Relaxed point defects in Tl3In5S8 (Cc)

Each is one defect in a periodic cell, named by the atoms that it adds and removes. Nearby atoms may have rearranged, and its site needn't be the most stable one. Unless it was free, the lattice is the bulk crystal's, which may come from another functional.

One interstitial Tl atom (In20S32Tl13, charge -1), loosely relaxed in r2SCAN:
65
Lattice="11.0072 0 -0.0423 0 11.0684 0 -3.0852 0 14.8925" pbc="T T T"
S 10.235 3.573 0.782
S 2.286 0.727 1.1
S 7.488 6.478 1.096
Tl 9.656 8.536 1.621
Tl 7.441 0.592 1.732
Tl 4.529 3.089 1.825
Tl 1.647 5.91 1.883
In 5.653 8.161 2.122
In 0.528 2.005 2.256
In 8.729 4.795 2.376
In 3.47 10.105 2.683
S 4.566 6.252 3.494
S 10.103 0.559 3.585
S 1.973 3.469 3.69
S 7.387 9.113 3.71
S 7.26 3.375 3.751
S 10.195 6.255 3.805
S 1.645 9.065 4.148
S 4.486 0.85 4.192
In 8.818 2.042 5.12
In 3.251 7.542 5.179
In 0.537 4.765 5.264
In 6.021 10.407 5.33
In 6.957 6.601 5.448
In 1.764 0.69 5.663
Tl 4.513 3.706 5.651
Tl -1.082 9.1 5.722
S 7.723 0.463 6.701
S -0.7 3.239 6.718
S 2.201 5.883 6.705
S 4.946 8.618 6.689
S 3.546 1.782 8.125
S 6.165 4.707 8.16
S 8.966 7.43 8.26
S 0.708 10.13 8.305
Tl 8.462 2.348 9.117
Tl 0.196 5.112 9.125
Tl 5.826 10.601 9.147
Tl 2.932 7.874 9.213
In 1.878 0.781 9.631
In 4.593 3.469 9.598
In 7.286 6.309 9.655
In -0.888 9 9.826
S 3.044 4.971 10.75
S 0.317 2.24 10.851
S 5.748 7.801 10.89
S 8.621 10.516 10.993
S 6.064 2.274 11.203
S 8.479 4.72 11.203
S 3.178 10.443 11.288
S 0.449 7.694 11.468
In 1.776 3.596 12.343
In 7.247 9.043 12.427
In 4.72 0.822 12.628
In -1.08 6.14 12.609
In 6.156 4.917 13.139
Tl -1.998 1.65 13.186
Tl 3.397 7.091 13.189
In 1.326 11.01 13.294
S 3.043 2.143 13.922
S 0.445 4.828 14.025
S -2.853 7.283 13.961
S 6.406 10.762 14.006
Tl -0.194 8.824 14.711
S 2.979 9.455 14.849

One interstitial Tl atom (In20S32Tl13, charge -3), relaxed in r2SCAN:
65
Lattice="11.0072 0 -0.0423 0 11.0684 0 -3.0852 0 14.8925" pbc="T T T"
Tl 3.717 8.091 -0.004
S 2.245 0.951 0.908
S 10.398 3.62 0.85
S 7.78 6.328 0.925
Tl 9.839 8.608 1.584
Tl 4.497 3.032 1.657
Tl 7.429 0.537 1.888
Tl 1.722 5.884 1.977
In 5.774 7.611 2.032
In 3.405 10.019 2.17
In 0.623 2.04 2.325
In 8.882 4.786 2.431
S 7.45 8.895 3.637
S -0.687 0.521 3.755
S 4.611 0.619 3.802
S 2.042 3.447 3.823
S 7.405 3.379 3.797
S 4.718 5.963 3.872
S -0.695 6.207 3.93
S 1.758 8.972 4.045
In 8.907 1.97 5.162
In 3.3 7.472 5.221
In 6.065 10.263 5.167
In 0.593 4.694 5.404
In 1.967 0.377 5.512
Tl 4.688 3.378 5.618
In 6.982 6.497 5.589
Tl -1.009 8.934 5.643
S 7.601 0.466 6.615
S 4.932 8.666 6.69
S -0.7 3.184 6.827
S 2.106 6.004 6.824
S 3.363 2.003 8.162
S 8.88 7.453 8.206
S 0.663 10.155 8.238
S 6.026 4.737 8.266
Tl 8.257 2.37 9.191
Tl 0.169 5.086 9.234
Tl 2.954 7.88 9.224
Tl 5.711 10.684 9.252
In 1.802 0.803 9.596
In 7.246 6.344 9.687
In -0.937 9.006 9.74
In 4.507 3.479 9.776
S 5.793 7.906 10.931
S 8.621 10.577 10.902
S 0.334 2.229 10.964
S 3.053 5.085 10.969
S 8.532 4.775 11.108
S 3.082 10.42 11.185
S 5.818 2.068 11.329
S 0.434 7.638 11.311
In 1.759 3.607 12.461
In 7.347 9.138 12.451
In -1.121 6.206 12.618
In 4.323 0.602 12.989
In 0.672 10.688 13.094
Tl -2.272 1.958 13.211
Tl 3.441 7.708 13.191
In 5.604 4.608 13.279
S 0.123 4.594 14.01
S -2.667 7.493 14.026
S 3.413 2.694 14.06
S 6.412 10.77 14.052
S 2.864 10.239 14.696

One interstitial Tl atom (In20S32Tl13, charge +2, atomic moments summing to 0.7 μB), relaxed in r2SCAN:
65
Lattice="11.0072 0 -0.0423 0 11.0684 0 -3.0852 0 14.8925" pbc="T T T"
S 7.858 6.387 0.658
S 5.05 9.17 0.737
S 10.611 3.553 0.805
S 2.201 0.777 0.876
Tl 7.266 0.332 1.57
Tl 4.512 3.066 1.619
Tl 1.832 5.964 1.586
Tl 10.189 8.806 1.647
In 8.905 4.722 2.142
In 6.213 7.491 2.134
In 3.423 10.217 2.266
In 0.688 1.983 2.381
S 7.359 3.234 3.347
S 4.832 5.853 3.374
S 10.149 6.278 3.647
S 2.006 8.719 3.598
S 7.73 8.796 3.679
S 4.652 0.549 3.924
S -0.556 0.526 3.968
S 2.086 3.25 4.094
In 3.545 7.253 4.917
In 8.711 2.006 4.95
In 0.564 4.956 5.114
In 6.273 10.161 5.095
Tl 5.031 3.229 5.645
In 7.301 6.378 5.672
Tl -0.558 8.741 5.702
In 1.034 1.689 6.047
Tl 2.866 10.375 6.228
S 5.161 8.389 6.47
S 7.376 0.732 6.564
S -0.825 3.393 6.562
S 1.946 6.34 6.569
S 3.021 2.123 8.119
S 8.816 7.45 8.123
S 6.016 4.854 8.2
S 0.225 10.703 8.236
Tl 8.637 2.18 9.243
Tl 3.267 7.648 9.234
Tl 5.898 10.415 9.227
Tl 0.337 5.033 9.282
In 4.486 3.526 9.577
In -1.043 9.072 9.614
In 7.356 6.247 9.74
In 1.724 0.824 9.822
S 5.948 2.077 10.97
S 3.174 5.015 11.048
S 8.53 10.517 10.966
S 5.847 7.628 11.148
S 0.514 7.762 11.055
S 0.281 2.225 11.248
S 3.116 10.35 11.16
S -2.278 4.807 11.271
In 4.519 0.763 12.54
In 1.833 3.569 12.59
In -0.89 6.351 12.584
In 7.303 9.028 12.555
In 5.679 4.586 13.032
Tl 3.081 7.517 13.084
In 0.186 10.13 13.089
Tl -2.514 1.901 13.167
S 6.095 10.621 14.005
S 3.446 2.401 14.052
S 0.754 5.235 14.056
S -2.027 7.964 14.07

One interstitial Tl atom (In20S32Tl13, charge -2, atomic moments summing to 0.6 μB), relaxed in r2SCAN:
65
Lattice="11.0072 0 -0.0423 0 11.0684 0 -3.0852 0 14.8925" pbc="T T T"
S 6.427 9.652 0.029
S 10.246 3.671 0.794
S 2.232 0.905 1.004
S 7.402 6.267 0.965
Tl 9.35 8.645 1.363
Tl 4.445 3.168 1.784
Tl 7.275 0.669 1.868
Tl 1.627 6.044 2
In 5.68 7.894 2.055
In 0.515 2.091 2.257
In 8.728 4.812 2.404
In 3.364 10.061 2.378
S 10.137 0.58 3.583
S 1.929 3.528 3.743
S 7.34 8.983 3.703
S 4.625 6.115 3.783
S 10.18 6.297 3.809
S 4.517 0.726 3.939
S 7.274 3.466 3.86
S 1.686 9.022 4.06
In 8.826 2.031 5.127
In 3.248 7.551 5.247
In 0.472 4.797 5.321
In 5.981 10.354 5.26
In 6.955 6.503 5.506
In 1.802 0.562 5.56
Tl 4.458 3.584 5.645
Tl -1.122 9.045 5.607
S 7.654 0.456 6.642
S -0.698 3.198 6.749
S 4.867 8.717 6.748
S 2.085 5.967 6.774
S 3.504 1.813 8.179
S 6.048 4.772 8.189
S 8.95 7.412 8.191
S 0.802 10.065 8.258
Tl 8.439 2.373 9.148
Tl 0.228 5.085 9.186
Tl 2.992 7.88 9.209
Tl 5.803 10.683 9.175
In 7.268 6.35 9.633
In 1.877 0.72 9.664
In 4.56 3.477 9.672
In -0.86 8.963 9.725
S 0.317 2.179 10.868
S 3.045 4.983 10.875
S 5.822 7.877 10.943
S -2.262 10.546 10.951
S 6.019 2.254 11.248
S 8.442 4.766 11.18
S 0.474 7.587 11.31
S 3.185 10.396 11.311
In 1.75 3.54 12.38
In 7.405 9.132 12.407
In -1.075 6.162 12.589
In 4.679 0.773 12.702
Tl 3.365 7.36 13.081
Tl -2.092 1.807 13.194
In 6.136 5.091 13.202
In 1.334 10.943 13.526
S 3.061 2.175 13.978
S 0.265 4.659 13.996
S -2.732 7.394 13.988
S 6.568 10.878 13.953
Tl 0.423 8.272 14.81

One interstitial In atom (In21S32Tl12, charge +1), relaxed in r2SCAN:
65
Lattice="11.0072 0 -0.0423 0 11.0684 0 -3.0852 0 14.8925" pbc="T T T"
S 10.462 3.665 0.731
S 7.795 6.357 0.717
S 2.268 0.78 0.808
S 4.999 9.238 0.823
Tl 7.28 0.39 1.639
Tl 10.139 8.69 1.632
Tl 4.558 3.107 1.672
Tl 1.814 6.011 1.679
In 0.611 2.011 2.134
In 6.143 7.503 2.145
In 8.885 4.78 2.283
In 3.415 10.323 2.396
S 4.654 5.958 3.355
S 7.328 3.324 3.516
S -0.738 0.516 3.597
S 1.896 8.853 3.643
S 7.699 8.741 3.685
S 2.069 3.237 3.79
S 10.2 6.233 3.821
S 4.757 0.631 3.987
In 3.415 7.425 4.947
In 8.753 1.976 4.961
In 6.269 10.12 5.135
In 0.623 4.753 5.158
In 1.209 1.141 5.543
Tl 4.697 3.759 5.635
In 7.3 6.415 5.726
Tl -0.704 8.968 5.687
S -0.578 3.048 6.519
S 5.136 8.344 6.468
S 7.739 0.414 6.562
S 2.204 5.996 6.559
In 3.648 0.206 6.965
S 8.58 7.766 8.204
S 6.179 4.737 8.305
S 0.642 10.383 8.33
S 2.784 2.537 8.38
Tl 8.479 2.424 9.089
Tl 3.019 7.951 9.104
Tl 6.146 10.256 9.2
Tl 0.546 4.813 9.254
In -0.935 9.079 9.71
In 4.542 3.607 9.753
In 7.337 6.335 9.804
In 1.707 0.877 9.938
S 6.019 2.068 11
S 3.183 5.133 11.15
S 0.551 7.647 11.083
S 8.694 10.599 11.057
S 5.836 7.736 11.2
S 3.2 10.428 11.19
S 0.266 2.279 11.346
S -2.312 4.858 11.299
In 4.6 0.801 12.593
In -0.88 6.327 12.635
In 7.359 9.114 12.564
In 1.863 3.628 12.653
Tl 3.104 7.733 13.047
Tl -2.465 2.097 13.057
In 5.631 4.687 13.187
In 0.106 10.136 13.241
S 3.517 2.461 14.074
S -1.994 8.007 14.076
S 6.129 10.629 14.078
S 0.675 5.174 14.161

One interstitial In atom (In21S32Tl12, charge +3), loosely relaxed in r2SCAN:
65
Lattice="11.0072 0 -0.0423 0 11.0684 0 -3.0852 0 14.8925" pbc="T T T"
S 7.803 6.325 0.747
S 5.047 9.128 0.677
S 2.285 0.9 0.811
S 10.608 3.646 0.838
Tl 1.787 5.916 1.506
Tl 7.436 0.399 1.589
Tl 4.601 3.134 1.591
Tl 10.043 8.67 1.601
In 6.123 7.458 2.139
In 3.448 10.26 2.103
In 0.674 1.967 2.331
In 8.913 4.728 2.254
S 4.669 5.901 3.385
S 10.222 0.412 3.498
S 7.404 3.275 3.563
S 1.961 8.9 3.65
S 7.556 8.685 3.793
S 4.61 0.591 3.897
S 10.049 6.258 3.909
S 2.036 3.205 4.098
In 8.854 1.863 4.954
In 3.407 7.255 4.953
In 6.219 10.205 5.133
In 0.553 4.876 5.225
In 2.769 10.554 5.457
Tl 5.004 3.611 5.595
In 7.622 6.219 5.589
Tl -0.934 9.195 5.789
In 1.436 1.755 6.254
S 4.477 8.97 6.493
S 7.709 0.407 6.579
S -0.641 3.115 6.628
S 2.155 6.032 6.646
S 8.8 7.462 8.144
S 3.148 2.014 8.206
S 6.144 4.714 8.273
S 0.587 10.353 8.266
Tl 8.415 2.333 9.21
Tl 0.244 5.02 9.323
Tl 3.001 7.808 9.259
Tl 5.876 10.427 9.29
In -1.003 9.043 9.646
In 4.477 3.597 9.657
In 7.332 6.286 9.771
In 1.763 0.743 9.888
S 8.568 10.544 10.941
S 3.047 5.051 11.011
S 5.901 2.111 11.06
S 5.828 7.724 11.111
S 0.281 2.221 11.179
S 0.493 7.742 11.168
S -2.339 4.825 11.325
S 3.107 10.329 11.333
In 7.326 9.068 12.537
In 4.523 0.774 12.64
In 1.8 3.554 12.584
In -0.945 6.344 12.647
Tl -2.413 1.914 13.11
In 5.712 4.537 13.12
Tl 3.189 7.473 13.057
In 0.213 10.132 13.059
S 3.451 2.469 14.085
S 0.642 5.134 14.114
S -2.062 7.988 14.114
S 6.14 10.632 14.063

One interstitial In atom (In21S32Tl12, charge -1), relaxed in r2SCAN:
65
Lattice="11.0072 0 -0.0423 0 11.0684 0 -3.0852 0 14.8925" pbc="T T T"
S 5.929 9.394 -0.014
S 10.262 3.58 0.779
S 2.229 0.702 1.067
S 7.52 6.478 1.1
Tl 7.481 0.565 1.695
Tl 9.763 8.587 1.707
Tl 4.495 2.954 1.787
Tl 1.735 5.97 1.873
In 5.713 8.09 2.156
In 0.544 2.03 2.277
In 8.757 4.799 2.377
In 3.428 10.04 2.648
S 4.561 6.247 3.54
S 10.105 0.544 3.567
S 7.279 3.352 3.725
S 2.007 3.454 3.714
S 7.394 9.141 3.723
S 10.198 6.244 3.831
S 4.439 0.817 4.161
S 1.619 9.065 4.188
In 8.814 2.016 5.112
In 3.235 7.544 5.216
In 0.545 4.743 5.271
In 5.99 10.414 5.332
In 6.989 6.62 5.503
In 1.778 0.694 5.611
Tl 4.606 3.665 5.614
Tl -1.044 9.09 5.75
S 7.645 0.523 6.714
S -0.678 3.188 6.708
S 2.141 5.918 6.739
S 4.943 8.622 6.709
S 3.525 1.831 8.087
S 6.204 4.682 8.18
S 8.937 7.445 8.245
S 0.685 10.128 8.275
Tl 8.485 2.37 9.135
Tl 0.199 5.11 9.129
Tl 2.967 7.849 9.214
Tl 5.847 10.576 9.152
In 1.882 0.779 9.561
In 4.604 3.457 9.61
In 7.316 6.288 9.676
In -0.895 9.003 9.81
S 3.021 4.963 10.724
S 0.339 2.157 10.927
S 5.762 7.77 10.906
S 8.602 10.517 10.979
S 6.053 2.254 11.22
S 3.143 10.424 11.239
S 8.525 4.766 11.271
S 0.488 7.708 11.411
In 1.777 3.623 12.347
In 7.246 9.05 12.426
In 4.658 0.799 12.587
In -1.026 6.231 12.654
In 1.128 0.039 13.061
Tl -2.209 1.674 13.231
In 6.242 5.14 13.201
Tl 3.398 7.129 13.189
S 2.928 2.026 13.892
S 0.487 4.877 14.038
S -2.851 7.308 13.987
S 6.291 10.701 14.01
In 0.073 8.898 14.689

One interstitial In atom (In21S32Tl12, charge -3), relaxed in r2SCAN:
65
Lattice="11.0072 0 -0.0423 0 11.0684 0 -3.0852 0 14.8925" pbc="T T T"
In 4.202 8.436 0.05
S 10.223 3.328 0.796
S 1.958 0.571 0.93
S 7.948 6.34 0.884
Tl 4.506 2.364 1.297
Tl 10.067 8.535 1.627
Tl 7.717 0.531 1.886
Tl 2.161 5.93 1.949
In 6.019 7.618 2.039
In 0.593 1.959 2.345
In 3.304 9.894 2.294
In 8.931 4.713 2.389
S 7.418 3.294 3.732
S 2.095 3.391 3.706
S 4.754 5.988 3.719
S 7.585 8.876 3.708
S -0.656 0.483 3.898
S 4.565 0.522 3.854
S -0.632 6.134 3.861
S 1.773 8.931 4.174
In 8.889 1.966 5.215
In 3.394 7.416 5.224
In 6.108 10.227 5.171
In 0.668 4.631 5.32
Tl 4.751 3.332 5.495
In 1.939 0.462 5.59
In 7.071 6.459 5.621
Tl -0.934 8.842 5.666
S 7.519 0.519 6.666
S 5.066 8.544 6.682
S -0.656 3.195 6.795
S 2.212 5.891 6.773
S 3.39 1.965 8.183
S 8.863 7.423 8.175
S 0.616 10.254 8.241
S 6.169 4.646 8.253
Tl 2.946 7.927 9.113
Tl 0.193 5.092 9.192
Tl 5.671 10.677 9.243
Tl 8.363 2.374 9.26
In 1.825 0.813 9.658
In 4.58 3.47 9.742
In 7.32 6.263 9.718
In -0.974 9.023 9.688
S 3.081 5.128 10.826
S 8.489 10.544 10.804
S 5.784 7.795 10.901
S 0.387 2.261 11.046
S 0.479 7.62 11.134
S 8.627 4.789 11.221
S 5.86 2.041 11.298
S 3.027 10.393 11.286
In 1.85 3.696 12.43
In 7.282 9.074 12.405
In -0.99 6.304 12.644
In 4.234 0.688 13.013
Tl 3.406 7.484 12.987
In 0.467 10.618 12.977
Tl -2.429 1.721 13.226
In 5.795 4.659 13.252
S 3.616 2.925 13.971
S 0.391 4.835 14.046
S -2.456 7.695 14.02
S 6.219 10.614 14.021
S 2.503 10.896 14.833

One interstitial In atom (In21S32Tl12, charge +2, atomic moments summing to 0.6 μB), loosely relaxed in r2SCAN:
65
Lattice="11.0072 0 -0.0423 0 11.0684 0 -3.0852 0 14.8925" pbc="T T T"
S 10.508 3.807 0.677
S 7.798 6.48 0.721
S 2.281 0.852 0.816
S 4.98 9.296 0.831
Tl 7.291 0.425 1.573
Tl 1.873 6.07 1.649
Tl 4.572 3.149 1.676
Tl 10.167 8.746 1.676
In 0.584 2.097 2.064
In 8.89 4.859 2.216
In 6.13 7.575 2.157
In 3.391 10.372 2.393
S 10.13 0.66 3.446
S 4.674 6.055 3.437
S 7.27 3.51 3.509
S 1.861 8.964 3.713
S 7.655 8.771 3.753
S 1.973 3.249 3.853
S 10.09 6.305 3.888
S 4.654 0.684 4.093
In 8.646 2.109 4.924
In 3.366 7.47 4.971
In 6.292 10.22 5.142
In 0.582 4.863 5.184
In 0.912 1.343 5.455
In 7.53 6.3 5.552
Tl 4.616 3.803 5.756
Tl -0.808 9.205 5.789
In 3.162 10.936 6.407
S 7.779 0.489 6.544
S -0.708 3.193 6.526
S 2.218 6.011 6.589
S 4.797 8.792 6.575
S 3.226 2.028 8.243
S 8.472 7.864 8.213
S 6.251 4.665 8.299
S 0.766 10.194 8.356
Tl 8.514 2.369 9.138
Tl 0.542 4.787 9.287
Tl 3.103 7.831 9.289
Tl 6.256 10.185 9.255
In 4.654 3.441 9.71
In -0.913 8.998 9.73
In 7.341 6.311 9.793
In 1.869 0.73 9.898
S 3.184 4.969 10.999
S 0.549 7.53 11.071
S -2.262 10.537 11.145
S 6.104 2.066 11.158
S 0.369 2.203 11.195
S 5.867 7.709 11.234
S -2.308 4.823 11.285
S 3.194 10.319 11.362
In 1.897 3.537 12.603
In 7.387 9.074 12.624
In 4.627 0.753 12.65
In -0.9 6.279 12.657
Tl -2.315 2.044 13.041
In 5.707 4.627 13.097
Tl 3.082 7.52 13.094
In 0.185 10.126 13.206
S 3.529 2.443 14.099
S 0.688 5.082 14.12
S -1.961 7.957 14.131
S 6.194 10.628 14.144

One interstitial In atom (In21S32Tl12, charge -2, atomic moments summing to 0.6 μB), relaxed in r2SCAN:
65
Lattice="11.0072 0 -0.0423 0 11.0684 0 -3.0852 0 14.8925" pbc="T T T"
S 6.183 9.654 -0.022
S 10.256 3.629 0.776
S 2.172 0.826 0.988
S 7.552 6.393 0.993
Tl 9.653 8.663 1.586
Tl 4.399 3.028 1.697
Tl 7.32 0.6 1.839
Tl 1.817 6.096 1.999
In 5.723 7.888 2.073
In 0.54 2.097 2.27
In 8.793 4.824 2.391
In 3.353 10.015 2.391
S 10.163 0.57 3.598
S 1.995 3.492 3.743
S 7.377 9.021 3.686
S 7.312 3.451 3.806
S 4.633 6.115 3.764
S 4.513 0.696 3.931
S -0.779 6.269 3.881
S 1.682 9.025 4.114
In 8.827 2.02 5.117
In 0.528 4.752 5.316
In 3.257 7.533 5.26
In 5.988 10.345 5.263
In 1.81 0.608 5.54
In 6.982 6.531 5.542
Tl 4.588 3.543 5.61
Tl -1.069 9.058 5.683
S 7.601 0.511 6.653
S -0.672 3.167 6.737
S 4.916 8.666 6.743
S 2.099 5.955 6.787
S 3.462 1.843 8.129
S 6.114 4.709 8.21
S 8.876 7.465 8.204
S 0.702 10.124 8.24
Tl 8.434 2.393 9.144
Tl 0.201 5.111 9.166
Tl 2.972 7.88 9.207
Tl 5.781 10.682 9.184
In 1.836 0.763 9.616
In 4.554 3.449 9.665
In 7.274 6.319 9.671
In -0.908 8.999 9.747
S 0.278 2.216 10.847
S 3.014 4.98 10.807
S 8.655 10.55 10.937
S 5.783 7.829 10.955
S 5.995 2.185 11.225
S 3.114 10.393 11.249
S 8.49 4.803 11.253
S 0.474 7.643 11.298
In 1.738 3.558 12.343
In 7.323 9.12 12.425
In -1.026 6.242 12.646
In 4.6 0.736 12.668
Tl 3.377 7.336 13.097
Tl -2.186 1.798 13.182
In 6.238 5.262 13.283
In 1.13 10.975 13.34
S 2.947 2.084 13.938
S 0.326 4.702 14.002
S -2.771 7.394 14.009
S 6.395 10.777 14.002
In 0.538 8.37 14.844

One interstitial S atom (In20S33Tl12, charge +2), loosely relaxed in r2SCAN:
65
Lattice="11.0072 0 -0.0423 0 11.0684 0 -3.0852 0 14.8925" pbc="T T T"
S 10.485 3.551 0.674
S 2.359 0.89 0.79
S 7.68 6.344 0.832
S 4.926 9.189 0.828
Tl 7.196 0.279 1.496
Tl 4.608 3.205 1.626
Tl 9.962 8.557 1.618
Tl 1.843 6.003 1.703
In 0.696 2.044 2.171
In 8.825 4.622 2.175
In 6.069 7.526 2.29
In 3.241 10.225 2.309
S 7.508 2.966 3.425
S 1.841 8.575 3.457
S 4.706 5.918 3.56
S 10.15 6.03 3.711
S 7.459 9.035 3.735
S -0.307 0.418 3.797
S 2.129 3.23 3.963
S 4.069 0.513 4.286
In 8.972 1.746 4.992
In 3.348 7.377 5.046
In 0.558 4.719 5.231
In 5.943 10.233 5.272
In 1.646 1.209 5.505
Tl 5.296 3.2 5.62
Tl -0.562 8.542 5.599
In 7.139 6.523 5.77
S 7.331 0.764 6.543
S -0.32 2.795 6.561
S 1.753 6.331 6.613
S 5.001 8.389 6.613
S 1.606 10.258 7.015
S 3.25 2.026 8.121
S 6.195 4.781 8.237
S 8.836 7.425 8.179
S 0.174 10.854 8.379
Tl 8.52 2.445 9.12
Tl 3.214 7.805 9.232
Tl 5.736 10.605 9.179
Tl 0.331 5.044 9.258
In 4.524 3.569 9.56
In -1.046 8.986 9.702
In 7.349 6.292 9.814
In 1.858 1.003 9.888
S 3.151 5.086 10.934
S 8.579 10.595 10.889
S 5.992 2.198 11.065
S 0.543 7.737 11.105
S 5.839 7.745 11.118
S 0.319 2.35 11.227
S 3.106 10.428 11.235
S -2.352 4.857 11.419
In 7.336 9.127 12.501
In 4.564 0.831 12.582
In 1.893 3.675 12.573
In -0.893 6.382 12.673
In 5.768 4.627 13.038
Tl -2.364 1.922 13.071
Tl 3.166 7.509 13.162
In 0.217 10.139 13.185
S 6.109 10.63 14.032
S 3.478 2.496 14.052
S 0.805 5.282 14.097
S -2.039 8.062 14.084

One interstitial S atom (In20S33Tl12, charge +4), loosely relaxed in r2SCAN:
65
Lattice="11.0072 0 -0.0423 0 11.0684 0 -3.0852 0 14.8925" pbc="T T T"
S 2.425 0.844 0.814
S 10.597 3.507 0.772
S 7.725 6.285 0.847
S 5.215 9.027 0.922
Tl 4.606 3.214 1.407
Tl 7.563 0.721 1.539
Tl 1.732 5.848 1.468
Tl 9.758 8.689 1.465
In 0.711 1.872 2.26
In 9.039 4.744 2.26
In 3.738 10.424 2.256
In 6.085 7.247 2.399
S 7.525 3.295 3.544
S 4.419 5.819 3.509
S -0.61 0.366 3.696
S 5.204 0.645 3.73
S -0.532 6.243 3.653
S 2.168 9.283 3.944
S 2.163 3.051 4.048
S 7.509 8.043 4.411
In 8.85 1.799 4.964
In 0.656 4.771 5.15
In 3.382 7.296 5.13
In 6.255 10.119 5.217
Tl 5.109 3.227 5.422
Tl -0.504 8.803 5.78
S 2.386 10.274 5.753
In 1.415 1.481 5.905
S -0.499 2.993 6.524
S 7.744 0.365 6.628
S 1.837 6.266 6.688
In 6.818 7.02 6.659
S 4.895 8.562 6.733
S 3.09 1.895 7.975
S 6.227 4.906 8.035
S 8.758 7.324 8.226
S 0.272 10.611 8.291
Tl 8.704 2.137 9.187
Tl 2.759 8.049 9.192
Tl 5.703 10.658 9.188
In 4.314 3.649 9.309
Tl 0.209 4.957 9.264
In -1.157 9.196 9.655
In 1.72 0.803 9.824
In 7.29 6.176 9.966
S 3.003 5.147 10.717
S 5.843 2.345 10.778
S 8.387 10.616 10.911
S 0.288 7.746 11.042
S 5.739 7.692 11.087
S 0.301 2.251 11.202
S 3.13 10.432 11.247
S 8.625 4.724 11.392
In 1.867 3.687 12.428
In 4.574 0.94 12.453
In 7.211 9.083 12.487
In -1.012 6.356 12.659
In 5.713 4.616 13.076
Tl 3.101 7.493 13.117
Tl -2.382 1.866 13.161
In 0.234 10.028 13.217
S 3.504 2.595 13.942
S 6.151 10.787 13.913
S 0.769 5.265 13.984
S -2.181 8.012 14.087

One interstitial S atom (In20S33Tl12, charge -2), loosely relaxed in r2SCAN:
65
Lattice="11.0072 0 -0.0423 0 11.0684 0 -3.0852 0 14.8925" pbc="T T T"
S 5.047 9.223 0.619
S 2.375 0.971 0.717
S 10.534 3.661 0.75
S 7.708 6.314 0.758
Tl 4.601 3.223 1.749
Tl 1.796 6.002 1.746
Tl 9.975 8.681 1.704
Tl 7.397 0.447 1.766
In 0.77 2.085 2.237
In 6.165 7.657 2.169
In 3.49 10.359 2.166
In 8.896 4.735 2.27
S 4.667 6.099 3.336
S -0.649 0.448 3.359
S 1.956 8.876 3.384
S 7.493 3.138 3.536
S 4.812 0.703 3.701
S 10.174 6.259 3.741
S 7.513 8.94 3.8
S 2.126 3.369 3.879
In 9.134 1.844 4.94
In 3.384 7.54 4.907
In 0.568 4.788 5.191
Tl 5.035 3.71 5.513
In 6.134 10.547 5.475
Tl -0.434 9.141 5.557
In 7.165 6.705 5.669
In 2.706 0.75 6.035
S 8.399 0.019 6.436
S 1.985 6.294 6.521
S 4.944 8.574 6.516
S -0.865 3.391 6.595
S 5.191 1.223 7.153
S 8.531 7.562 8.224
S 5.825 4.882 8.311
S 2.35 2.598 8.389
S 0.633 10.181 8.356
Tl 7.848 2.262 8.542
Tl 2.898 7.841 9.066
Tl 0.253 4.67 9.275
Tl 5.808 10.282 9.255
In 4.305 3.444 9.6
In -1.065 8.988 9.671
In 7.199 6.248 9.832
In 1.562 0.804 9.892
S 5.808 2.061 11.007
S 8.584 10.523 11.018
S 0.396 7.613 11.142
S 3.094 4.986 11.188
S 3.061 10.383 11.201
S 8.529 4.767 11.313
S 0.124 2.127 11.417
S 5.74 7.562 11.354
In 4.448 0.752 12.623
In 7.277 9.057 12.551
In 1.736 3.515 12.657
In -1.037 6.264 12.656
Tl -2.633 1.992 13.073
In 5.573 4.666 13.064
Tl 2.942 7.501 13.066
In 0.051 10.136 13.125
S 6.075 10.619 14.029
S 3.339 2.347 14.132
S 0.572 5.115 14.135
S -2.108 7.962 14.109

One interstitial S atom (In20S33Tl12, charge -4), relaxed in r2SCAN:
65
Lattice="11.0072 0 -0.0423 0 11.0684 0 -3.0852 0 14.8925" pbc="T T T"
S 10.535 3.709 0.656
S 7.735 6.541 0.709
S 5.028 9.264 0.714
S 2.294 0.932 0.751
Tl 10.02 8.84 1.716
Tl 7.268 0.463 1.796
Tl 4.583 3.209 1.76
Tl 1.883 6.086 1.76
In 8.908 4.878 2.122
In 0.651 2.097 2.193
In 6.211 7.739 2.253
In 3.488 10.434 2.269
S 10.225 0.508 3.322
S 7.369 3.417 3.307
S 4.68 6.211 3.437
S 1.94 8.926 3.457
S 10.215 6.295 3.695
S 4.766 0.787 3.816
S 2.073 3.381 3.808
S 7.64 9.012 3.824
In 8.56 1.749 4.855
In 3.418 7.683 5.013
In 0.514 4.778 5.151
Tl 4.983 3.656 5.47
In 6.532 10.842 5.508
Tl -0.553 9.088 5.579
In 1.579 1.073 5.812
In 7.128 6.789 5.798
S -0.762 3.035 6.36
S 1.951 6.295 6.504
S 5.033 8.862 6.481
S 8.456 10.397 7.424
S 5.907 1.758 7.475
S 8.965 6.941 8.202
S 2.405 2.49 8.274
S 5.497 5.335 8.307
S 0.903 10.039 8.321
Tl 8.547 1.939 8.765
Tl 3.307 7.604 9.11
In 4.607 3.188 9.202
Tl 0.357 4.791 9.241
Tl 5.997 10.393 9.161
In -1.195 9.063 9.276
In 1.684 0.729 9.838
In 7.27 6.147 9.801
S 3.173 4.805 10.995
S 0.331 7.693 11.019
S 5.93 2.218 11.115
S -2.272 10.44 11.106
S 5.872 7.617 11.253
S 3.142 10.389 11.269
S 0.224 1.994 11.41
S 8.555 4.706 11.351
In 4.529 0.812 12.609
In 1.8 3.499 12.559
In -0.997 6.313 12.563
In 7.338 9.055 12.582
In 5.517 4.607 12.901
Tl 2.852 7.338 12.947
In 0.149 10.09 12.954
Tl -2.52 1.96 13.064
S 0.61 5.109 14.024
S 6.152 10.67 14.027
S 3.376 2.387 14.122
S -2.121 7.869 14.133
